Relaxed structures: I41/amd Zr9S2(101) on P-3m1 CaMg2As2(0001)

2 cells of Zr9S2(101) on 12 of CaMg2As2(0001), with [11-1] along [5-4-10]; the film is strained by −2.5% and −4.9% in the plane and +3.4% along its normal. The learned potential PET-MAD placed the film on the substrate, for up to three pairs of terminations. DFT then relaxed up to 6 Å on each side of the interface, with the rest of the substrate held and the rest of the film rigid, and the same atoms of each slab alone.

The strained slab of I41/amd Zr9S2(101) alone (32 S and 144 Zr atoms), relaxed in r2SCAN+rVV10:
176
Lattice="-2.1677 11.2638 0 -17.3418 0 0 0 0 30.72" pbc="T T F"
S -10.654 3.024 6.667
S -7.438 5.381 6.665
S -3.067 8.656 6.667
S -17.193 11.012 6.665
Zr -8.138 2.943 6.833
Zr -9.973 5.485 6.803
Zr -17.893 8.575 6.833
Zr -2.387 11.117 6.803
Zr -5.291 1.622 7.158
Zr -17.539 5.427 7.166
Zr -15.046 7.254 7.158
Zr -9.952 11.059 7.166
Zr -15.391 2.105 7.595
Zr -12.761 4.095 7.593
Zr -7.804 7.737 7.595
Zr -5.174 9.727 7.593
Zr -10.364 0.859 8.204
Zr -2.668 3.416 8.197
Zr -5.5 4.412 8.214
Zr -2.777 6.491 8.204
Zr -12.422 9.048 8.197
Zr -15.255 10.044 8.214
S -17.287 3.334 8.64
S -9.7 8.966 8.64
S -3.477 0.676 8.661
S -13.232 6.308 8.661
Zr -1.035 1.08 9.327
Zr -15.342 4.938 9.313
Zr -10.79 6.712 9.327
Zr -7.755 10.569 9.313
Zr -7.386 1.874 9.409
Zr -10.346 3.577 9.408
Zr -8.043 5.272 9.403
Zr -17.14 7.506 9.409
Zr -2.759 9.209 9.408
Zr -17.798 10.904 9.403
Zr -13.314 2.095 9.694
Zr -5.727 7.727 9.694
Zr -4.487 2.069 10.468
Zr -18.225 4.758 10.467
Zr -14.241 7.701 10.468
Zr -10.638 10.389 10.467
S -9.655 1.35 10.766
S -6.201 3.909 10.774
S -2.068 6.982 10.766
S -15.956 9.54 10.774
Zr -16.091 2.487 10.918
Zr -12.831 4.899 10.925
Zr -8.504 8.119 10.918
Zr -5.244 10.53 10.925
Zr -3.863 5.067 11.036
Zr -13.618 10.699 11.036
Zr -14.223 0.402 12.132
Zr -2.14 2.641 12.092
Zr -9.934 5.479 12.076
Zr -6.636 6.034 12.132
Zr -11.895 8.273 12.092
Zr -2.347 11.111 12.076
Zr -6.201 0.177 12.241
Zr -11.479 2.432 12.165
Zr -8.191 3.006 12.212
Zr -15.956 5.809 12.241
Zr -3.893 8.064 12.165
Zr -17.946 8.637 12.212
Zr -14.272 3.44 13.169
Zr -6.685 9.072 13.169
Zr -9.497 0.356 13.402
Zr -5.339 3.495 13.405
Zr -1.91 5.988 13.402
Zr -15.094 9.127 13.405
S -16.049 1.481 13.5
S -11.896 4.554 13.497
S -8.462 7.113 13.5
S -4.309 10.186 13.497
Zr -3.773 0.813 13.747
Zr -13.527 6.445 13.747
Zr -17.282 3.655 13.773
Zr -9.694 9.287 13.773
Zr -12.349 0.687 14.493
Zr -4.762 6.319 14.493
Zr -0.929 0.9 14.894
Zr -10.03 3.216 14.877
Zr -7.81 4.88 14.867
Zr -10.684 6.532 14.894
Zr -2.443 8.848 14.877
Zr -17.565 10.512 14.867
Zr -2.751 3.509 15.043
Zr -12.506 9.14 15.043
Zr -7.368 1.819 15.295
Zr -17.123 7.451 15.295
S -4.846 2.026 15.713
S -18.068 5.079 15.731
S -14.601 7.658 15.713
S -10.481 10.711 15.731
Zr -15.424 5.105 15.833
Zr -7.837 10.737 15.833
Zr -15.194 1.974 16.009
Zr -12.641 3.879 15.998
Zr -7.607 7.606 16.009
Zr -5.054 9.511 15.998
Zr -10.283 0.674 16.657
Zr -5.368 4.306 16.655
Zr -2.696 6.305 16.657
Zr -15.123 9.938 16.655
Zr -3.012 1.098 17.312
Zr -17.802 3.011 17.304
Zr -12.767 6.73 17.312
Zr -10.215 8.643 17.304
Zr -9.982 5.51 17.477
Zr -2.395 11.142 17.477
S -10.804 2.954 17.595
S -7.342 5.535 17.58
S -3.216 8.586 17.595
S -17.097 11.167 17.58
Zr -8.282 3.161 18.009
Zr -18.037 8.793 18.009
Zr -12.901 1.471 18.268
Zr -5.314 7.103 18.268
Zr -7.841 0.101 18.445
Zr -5.622 1.766 18.44
Zr -14.726 4.084 18.422
Zr -17.596 5.733 18.445
Zr -15.376 7.398 18.44
Zr -7.138 9.716 18.422
Zr -3.321 4.305 18.834
Zr -13.075 9.937 18.834
Zr -15.718 1.329 19.524
Zr -8.131 6.96 19.524
Zr -11.862 4.164 19.557
Zr -4.275 9.796 19.557
S -3.759 0.421 19.78
S -16.942 3.52 19.778
S -13.514 6.053 19.78
S -9.355 9.152 19.778
Zr -6.113 4.677 19.946
Zr -15.868 10.309 19.946
Zr -10.406 1.472 19.963
Zr -2.819 7.104 19.963
Zr -1.415 1.607 20.104
Zr -11.17 7.239 20.104
Zr -7.521 2.02 21.059
Zr -9.483 4.871 21.127
Zr -17.276 7.652 21.059
Zr -19.238 10.503 21.127
Zr -4.219 2.519 21.18
Zr -1.398 4.617 21.218
Zr -15.533 5.229 21.192
Zr -13.974 8.151 21.18
Zr -11.153 10.249 21.218
Zr -7.946 10.861 21.192
Zr -13.412 2.172 21.259
Zr -5.824 7.804 21.259
Zr -16.696 2.438 22.34
Zr -12.588 5.515 22.344
Zr -9.109 8.069 22.34
Zr -5.001 11.146 22.344
Zr -4.142 5.425 22.369
Zr -13.896 11.056 22.369
S -9.487 1.143 22.532
S -6.106 3.693 22.462
S -1.9 6.775 22.532
S -15.86 9.325 22.462
Zr -11.16 3.004 22.852
Zr -3.573 8.636 22.852
Zr -14.812 0.281 22.951
Zr -7.225 5.912 22.951
Zr -2.09 2.55 23.235
Zr -11.845 8.182 23.235
Zr -5.394 1.516 23.64
Zr -15.149 7.148 23.64
Zr -17.353 5.459 23.656
Zr -9.766 11.091 23.656
Zr -8.218 3.042 23.831
Zr -17.973 8.674 23.831
Zr -10.029 5.627 24.019
Zr -2.442 11.259 24.019

The interface (72 As, 36 Ca, 72 Mg, 32 S and 144 Zr atoms), relaxed in r2SCAN+rVV10:
356
Lattice="-2.1677 11.2638 0 -17.3418 0 0 0 0 51.2" pbc="T T F"
Mg -15.177 1.256 6.544
Mg -10.841 1.256 6.544
Mg -6.506 1.256 6.544
Mg -2.17 1.256 6.544
Mg -17.345 5.011 6.544
Mg -13.009 5.011 6.544
Mg -8.674 5.011 6.544
Mg -4.338 5.011 6.544
Mg -15.177 8.765 6.544
Mg -10.841 8.765 6.544
Mg -6.506 8.765 6.544
Mg -2.171 8.765 6.544
As -17.344 2.506 7.163
As -13.008 2.506 7.163
As -8.673 2.506 7.163
As -4.337 2.506 7.163
As -15.176 6.261 7.163
As -10.84 6.261 7.163
As -6.505 6.261 7.163
As -2.17 6.261 7.163
As -17.344 10.015 7.163
As -13.008 10.015 7.163
As -8.673 10.015 7.163
As -4.337 10.015 7.163
Ca -17.338 0.004 8.997
Ca -13.003 0.004 8.997
Ca -8.667 0.004 8.997
Ca -4.332 0.004 8.997
Ca -15.17 3.759 8.997
Ca -10.835 3.759 8.997
Ca -6.5 3.759 8.997
Ca -2.164 3.759 8.997
Ca -17.338 7.513 8.997
Ca -13.003 7.513 8.997
Ca -8.667 7.513 8.997
Ca -4.332 7.513 8.997
As -15.174 1.251 10.745
As -10.838 1.251 10.745
As -6.503 1.251 10.745
As -2.167 1.251 10.745
As -17.341 5.006 10.745
As -13.006 5.006 10.745
As -8.671 5.006 10.745
As -4.335 5.006 10.745
As -15.174 8.76 10.745
As -10.838 8.76 10.745
As -6.503 8.76 10.745
As -2.167 8.76 10.745
Mg -17.342 2.503 11.563
Mg -13.006 2.503 11.563
Mg -8.671 2.503 11.563
Mg -4.335 2.503 11.563
Mg -15.174 6.258 11.563
Mg -10.839 6.258 11.563
Mg -6.503 6.258 11.563
Mg -2.168 6.258 11.563
Mg -17.342 10.012 11.563
Mg -13.006 10.012 11.563
Mg -8.671 10.012 11.563
Mg -4.335 10.012 11.563
Mg -15.174 1.252 13.465
Mg -10.839 1.252 13.465
Mg -6.503 1.252 13.465
Mg -2.168 1.252 13.465
Mg -17.342 5.006 13.465
Mg -13.006 5.006 13.465
Mg -8.671 5.006 13.465
Mg -4.335 5.006 13.465
Mg -15.174 8.761 13.465
Mg -10.839 8.761 13.465
Mg -6.503 8.761 13.465
Mg -2.168 8.761 13.465
As -17.342 2.503 14.284
As -13.006 2.503 14.284
As -8.671 2.503 14.284
As -4.335 2.503 14.284
As -15.174 6.258 14.284
As -10.839 6.258 14.284
As -6.503 6.258 14.284
As -2.168 6.258 14.284
As -17.342 10.012 14.284
As -13.006 10.012 14.284
As -8.671 10.012 14.284
As -4.335 10.012 14.284
Ca -13.006 0 16.064
Ca -8.671 0 16.064
Ca -4.335 0 16.064
Ca 0 0 16.064
Ca -15.174 3.755 16.064
Ca -10.839 3.755 16.064
Ca -6.503 3.755 16.064
Ca -2.168 3.755 16.064
Ca -17.342 7.509 16.064
Ca -13.006 7.509 16.064
Ca -8.671 7.509 16.064
Ca -4.335 7.509 16.064
As -15.174 1.252 17.844
As -10.839 1.252 17.844
As -6.503 1.252 17.844
As -2.168 1.252 17.844
As -17.342 5.006 17.844
As -13.006 5.006 17.844
As -8.671 5.006 17.844
As -4.335 5.006 17.844
As -15.174 8.761 17.844
As -10.839 8.761 17.844
As -6.503 8.761 17.844
As -2.168 8.761 17.844
Mg -17.342 2.503 18.662
Mg -13.006 2.503 18.662
Mg -8.671 2.503 18.662
Mg -4.335 2.503 18.662
Mg -15.174 6.258 18.662
Mg -10.839 6.258 18.662
Mg -6.503 6.258 18.662
Mg -2.168 6.258 18.662
Mg -17.342 10.012 18.662
Mg -13.006 10.012 18.662
Mg -8.671 10.012 18.662
Mg -4.335 10.012 18.662
Mg -15.174 1.252 20.564
Mg -10.839 1.252 20.564
Mg -6.503 1.252 20.564
Mg -2.168 1.252 20.564
Mg -17.342 5.006 20.564
Mg -13.006 5.006 20.564
Mg -8.671 5.006 20.564
Mg -4.335 5.006 20.564
Mg -15.174 8.761 20.564
Mg -10.839 8.761 20.564
Mg -6.503 8.761 20.564
Mg -2.168 8.761 20.564
As -13.031 2.541 21.348
As -13.001 10 21.323
As -4.338 10.003 21.346
As -17.335 2.512 21.404
As -8.681 2.509 21.438
As -4.323 2.497 21.355
As -2.165 6.242 21.407
As -15.174 6.252 21.404
As -10.838 6.261 21.378
As -6.509 6.261 21.405
As -17.341 10.01 21.351
As -8.677 9.988 21.407
Ca -12.972 0.094 22.992
Ca -17.33 7.507 23.044
Ca -6.4 3.742 23.105
Ca -4.361 7.547 23.15
Ca -6.458 11.245 23.137
Ca -2.187 11.235 23.073
Ca -2.181 3.666 23.196
Ca -11.009 3.877 23.22
Ca -8.738 7.408 23.235
Ca -12.915 7.528 23.154
Ca -10.973 11.113 23.159
Ca -15.199 3.781 23.273
As -14.879 9.036 24.697
As -6.453 1.21 24.811
As -2.204 1.218 24.828
As -11.028 1.371 24.752
As -2.149 8.754 24.757
As -15.025 1.103 24.936
As -4.361 4.88 24.911
Mg -8.663 2.42 25.042
As -13.185 5.176 25.088
As -10.772 8.599 25.133
As -8.739 5.011 25.193
As -6.408 8.85 25.163
Mg -17.24 9.835 25.381
Mg -8.698 10.016 25.363
As -17.257 4.939 25.458
Mg -2.233 6.224 25.514
Mg -6.465 6.312 25.628
Mg -15.264 6.702 25.603
Mg -17.317 1.921 25.784
Mg -4.23 10.112 25.784
Mg -13.17 2.696 25.882
Mg -4.241 2.322 26.105
Mg -10.928 6.078 26.277
Mg -12.898 8.313 26.704
Zr -14.393 11.025 26.651
Zr -7.589 0.985 27.574
Zr -9.432 3.427 27.637
Zr -1.987 9.174 27.646
Zr -4.736 5.033 27.718
S -6.802 3.44 27.786
Zr -17.452 6.765 27.824
S -16.727 9.348 27.801
Zr -7.076 10.722 27.84
S -10.185 0.979 27.887
S -2.741 6.699 27.877
Zr -15.124 0.653 27.96
Zr -14.424 5.252 28.032
Zr -9.778 8.91 27.953
Zr -17.093 3.612 28.122
Zr -1.951 1.064 28.213
Zr -5.019 8.069 28.178
Zr -7.605 5.915 28.422
Zr -12.318 2.182 28.704
Zr -14.785 8.134 29.117
Zr -4.866 2.258 29.16
Zr -2.241 4.39 29.162
Zr -12.263 10.128 29.283
Zr -12.006 7.031 29.376
S -16.905 1.387 29.516
S -5.189 10.105 29.518
S -12.781 4.417 29.715
S -9.354 7.078 29.693
Zr -10.28 4.694 30.18
Zr -7.371 8.697 30.192
Zr -14.936 3.031 30.268
Zr -7.456 3.386 30.308
Zr -17.374 9.038 30.346
Zr -9.112 11.207 30.289
Zr -9.833 1.657 30.439
Zr -16.729 5.594 30.358
Zr -2.403 7.26 30.377
Zr -2.831 10.493 30.395
Zr -12.952 0.16 30.61
Zr -5.344 5.851 30.634
Zr -4 0.187 31.329
Zr -17.872 2.782 31.318
Zr -13.889 5.753 31.506
Zr -10.175 8.528 31.523
S -5.764 1.973 31.728
S -1.64 5.062 31.725
S -15.556 7.641 31.683
S -11.369 10.703 31.743
Zr -15.679 0.594 31.842
Zr -4.853 8.645 31.831
Zr -12.391 2.971 31.895
Zr -8.086 6.214 31.859
Zr -3.462 3.171 32.027
Zr -13.183 8.758 32.038
Zr -1.728 0.742 32.998
Zr -9.495 3.555 33.037
Zr -11.483 6.374 32.998
Zr -1.908 9.186 33.037
Zr -11.05 0.519 33.112
Zr -6.207 4.122 33.08
Zr -3.463 6.151 33.112
Zr -15.962 9.753 33.08
Zr -7.761 1.093 33.159
Zr -15.526 3.896 33.189
Zr -17.516 6.725 33.159
Zr -7.939 9.528 33.189
Zr -13.843 1.527 34.116
Zr -6.256 7.159 34.116
Zr -1.481 4.075 34.349
Zr -11.236 9.707 34.349
Zr -4.91 1.582 34.353
S -11.467 2.641 34.445
S -8.033 5.2 34.447
Zr -14.665 7.214 34.353
S -3.88 8.273 34.445
S -17.787 10.832 34.447
Zr -16.852 1.743 34.721
Zr -13.098 4.532 34.695
Zr -9.265 7.375 34.721
Zr -5.511 10.164 34.695
Zr -4.333 4.406 35.44
Zr -14.088 10.038 35.44
Zr -9.601 1.303 35.825
Zr -7.38 2.967 35.815
Zr -10.255 4.62 35.842
Zr -2.014 6.935 35.825
Zr -17.135 8.599 35.815
Zr -2.668 10.251 35.842
Zr -2.322 1.596 35.99
Zr -12.076 7.228 35.99
Zr -16.694 5.538 36.242
Zr -9.107 11.17 36.242
S -4.417 0.114 36.66
S -17.638 3.167 36.679
S -14.171 5.746 36.66
S -10.051 8.798 36.679
Zr -14.995 3.192 36.78
Zr -7.408 8.824 36.78
Zr -12.212 1.966 36.946
Zr -4.625 7.598 36.946
Zr -14.765 0.061 36.957
Zr -7.178 5.693 36.957
Zr -4.939 2.394 37.602
Zr -2.267 4.393 37.604
Zr -14.694 8.026 37.602
Zr -12.022 10.025 37.604
Zr -17.373 1.099 38.251
Zr -12.338 4.817 38.26
Zr -9.786 6.731 38.251
Zr -4.751 10.449 38.26
Zr -9.553 3.597 38.425
Zr -1.966 9.229 38.425
S -10.374 1.042 38.542
S -6.913 3.622 38.527
S -2.787 6.674 38.542
S -16.668 9.254 38.527
Zr -7.853 1.249 38.957
Zr -17.607 6.881 38.957
Zr -4.885 5.19 39.215
Zr -14.64 10.822 39.215
Zr -14.275 2.149 39.377
Zr -17.208 3.853 39.385
Zr -14.952 5.525 39.38
Zr -6.688 7.781 39.377
Zr -9.621 9.485 39.385
Zr -7.365 11.156 39.38
Zr -2.89 2.389 39.78
Zr -12.645 8.021 39.78
Zr -7.743 4.992 40.526
Zr -17.497 10.624 40.526
Zr -11.345 2.275 40.565
Zr -3.757 7.907 40.565
S -16.514 1.619 40.689
S -13.081 4.141 40.695
S -8.927 7.251 40.689
S -5.494 9.773 40.695
Zr -5.68 2.777 40.878
Zr -2.401 5.186 40.883
Zr -15.435 8.409 40.878
Zr -12.156 10.818 40.883
Zr -10.759 5.36 41.054
Zr -3.172 10.992 41.054
Zr -7.133 0.179 41.979
Zr -16.888 5.811 41.979
Zr -3.748 0.626 42.145
Zr -15.193 3.446 42.07
Zr -13.503 6.258 42.145
Zr -7.606 9.078 42.07
Zr -13.006 0.321 42.225
Zr -1.002 2.668 42.187
Zr -5.419 5.953 42.225
Zr -10.757 8.3 42.187
Zr -9.299 3.306 42.602
Zr -19.054 8.938 42.602
Zr -16.054 0.853 43.204
Zr -12.505 3.499 43.229
Zr -8.467 6.484 43.204
Zr -4.918 9.131 43.229
Zr -3.754 3.573 43.294
Zr -13.508 9.205 43.294
S -5.678 1.803 43.372
S -1.488 4.884 43.417
S -15.433 7.435 43.372
S -11.243 10.516 43.417
Zr -10.747 1.078 43.72
Zr -3.16 6.71 43.72
Zr -6.815 3.994 43.776
Zr -16.57 9.626 43.776
Zr -1.3 0.139 44.092
Zr -11.055 5.771 44.092
Zr -16.976 3.618 44.6
Zr -14.746 5.307 44.582
Zr -9.389 9.25 44.6
Zr -7.159 10.939 44.582
Zr -7.753 1.07 44.764
Zr -17.508 6.702 44.764

The strained slab of I41/amd Zr9S2(101) alone (32 S and 144 Zr atoms), relaxed in r2SCAN+rVV10:
176
Lattice="-2.1677 11.2638 0 -17.3418 0 0 0 0 30.24" pbc="T T F"
S -10.306 1.038 6.506
S -6.938 3.489 6.505
S -2.719 6.671 6.506
S -16.695 9.121 6.504
Zr -9.5 3.486 6.628
Zr -1.916 9.12 6.629
Zr -7.706 0.979 6.701
Zr -4.757 4.984 6.73
Zr -17.461 6.612 6.701
Zr -14.512 10.616 6.728
Zr -14.631 5.265 7.049
Zr -7.042 10.896 7.048
Zr -17.087 3.449 7.062
Zr -9.501 9.08 7.062
Zr -15.095 0.307 7.403
Zr -12.427 2.311 7.413
Zr -7.508 5.938 7.403
Zr -4.841 7.943 7.413
Zr -2.229 1.418 8.077
Zr -5.058 2.313 8.094
Zr -2.215 4.461 8.084
Zr -11.985 7.05 8.078
Zr -14.814 7.946 8.094
Zr -11.97 10.094 8.084
S -16.918 1.409 8.616
S -12.835 4.417 8.624
S -9.332 7.041 8.616
S -5.248 10.049 8.625
Zr -10.351 4.719 9.131
Zr -2.764 10.351 9.132
Zr -9.988 1.595 9.217
Zr -14.948 3.016 9.248
Zr -7.563 3.382 9.21
Zr -2.402 7.226 9.217
Zr -7.361 8.648 9.248
Zr -17.319 9.014 9.21
Zr -16.736 5.576 9.312
Zr -9.149 11.207 9.311
Zr -12.94 0.192 9.575
Zr -5.353 5.824 9.576
Zr -4.112 0.138 10.412
Zr -17.814 2.855 10.412
Zr -13.867 5.77 10.412
Zr -10.227 8.487 10.412
S -5.815 1.995 10.666
S -1.68 5.071 10.659
S -15.57 7.627 10.666
S -11.435 10.703 10.659
Zr -15.705 0.541 10.82
Zr -12.406 2.973 10.819
Zr -8.119 6.173 10.82
Zr -4.819 8.605 10.819
Zr -3.476 3.152 10.869
Zr -13.23 8.784 10.87
Zr -1.758 0.732 11.946
Zr -11.513 6.364 11.946
Zr -9.525 3.544 11.985
Zr -6.237 4.111 12.028
Zr -1.938 9.176 11.985
Zr -15.992 9.743 12.028
Zr -11.081 0.509 12.061
Zr -7.792 1.083 12.107
Zr -15.557 3.886 12.137
Zr -3.494 6.141 12.061
Zr -17.547 6.715 12.107
Zr -7.97 9.518 12.137
Zr -13.873 1.517 13.064
Zr -6.286 7.149 13.064
Zr -4.94 1.572 13.301
Zr -1.511 4.065 13.298
Zr -14.695 7.204 13.301
Zr -11.266 9.697 13.298
S -11.497 2.631 13.393
S -8.063 5.19 13.396
S -3.91 8.263 13.393
S -17.817 10.822 13.396
Zr -13.129 4.522 13.643
Zr -5.542 10.154 13.643
Zr -16.883 1.733 13.669
Zr -9.295 7.364 13.669
Zr -4.363 4.396 14.389
Zr -14.118 10.028 14.389
Zr -9.631 1.293 14.773
Zr -7.411 2.957 14.763
Zr -10.285 4.609 14.79
Zr -2.044 6.925 14.773
Zr -17.166 8.589 14.763
Zr -2.698 10.241 14.79
Zr -2.352 1.586 14.939
Zr -12.107 7.218 14.939
Zr -16.724 5.528 15.191
Zr -9.137 11.16 15.191
S -4.447 0.104 15.609
S -17.669 3.156 15.627
S -14.202 5.736 15.609
S -10.082 8.788 15.627
Zr -15.025 3.182 15.729
Zr -7.438 8.814 15.729
Zr -14.795 0.051 15.905
Zr -12.242 1.956 15.894
Zr -7.208 5.683 15.905
Zr -4.655 7.588 15.894
Zr -4.969 2.384 16.551
Zr -2.297 4.383 16.553
Zr -14.724 8.016 16.551
Zr -12.052 10.015 16.553
Zr -17.403 1.089 17.2
Zr -12.368 4.807 17.208
Zr -9.816 6.721 17.2
Zr -4.781 10.439 17.208
Zr -9.583 3.587 17.373
Zr -1.996 9.219 17.373
S -10.405 1.032 17.491
S -6.943 3.612 17.475
S -2.817 6.664 17.491
S -16.698 9.244 17.475
Zr -7.883 1.239 17.905
Zr -17.638 6.87 17.905
Zr -4.915 5.18 18.163
Zr -14.67 10.812 18.163
Zr -14.305 2.139 18.326
Zr -17.239 3.843 18.333
Zr -14.983 5.515 18.328
Zr -6.718 7.771 18.326
Zr -9.652 9.475 18.333
Zr -7.396 11.146 18.328
Zr -2.921 2.379 18.728
Zr -12.675 8.011 18.728
Zr -11.375 2.265 19.514
Zr -7.773 4.982 19.475
Zr -3.788 7.897 19.514
Zr -17.528 10.614 19.475
S -16.545 1.609 19.638
S -13.111 4.131 19.643
S -8.958 7.24 19.638
S -5.524 9.763 19.643
Zr -5.71 2.767 19.827
Zr -2.432 5.176 19.831
Zr -15.465 8.399 19.827
Zr -12.187 10.807 19.831
Zr -10.789 5.349 20.003
Zr -3.202 10.981 20.003
Zr -7.163 0.169 20.927
Zr -16.918 5.801 20.927
Zr -15.223 3.436 21.019
Zr -7.636 9.068 21.019
Zr -3.779 0.616 21.093
Zr -1.032 2.658 21.135
Zr -13.533 6.248 21.093
Zr -10.787 8.29 21.135
Zr -13.037 0.311 21.173
Zr -5.45 5.942 21.173
Zr -9.33 3.296 21.55
Zr -1.742 8.928 21.55
Zr -16.084 0.843 22.153
Zr -12.536 3.489 22.177
Zr -3.784 3.563 22.242
Zr -8.497 6.474 22.153
Zr -4.949 9.121 22.177
Zr -13.539 9.195 22.242
S -5.709 1.793 22.32
S -15.463 7.425 22.32
S -1.519 4.874 22.365
S -11.274 10.506 22.365
Zr -10.777 1.068 22.668
Zr -6.845 3.984 22.725
Zr -3.19 6.7 22.668
Zr -16.6 9.616 22.725
Zr -1.33 0.129 23.04
Zr -11.085 5.761 23.04
Zr -17.006 3.608 23.548
Zr -14.776 5.297 23.53
Zr -9.419 9.239 23.548
Zr -7.189 10.929 23.53
Zr -7.783 1.06 23.712
Zr -17.538 6.692 23.712
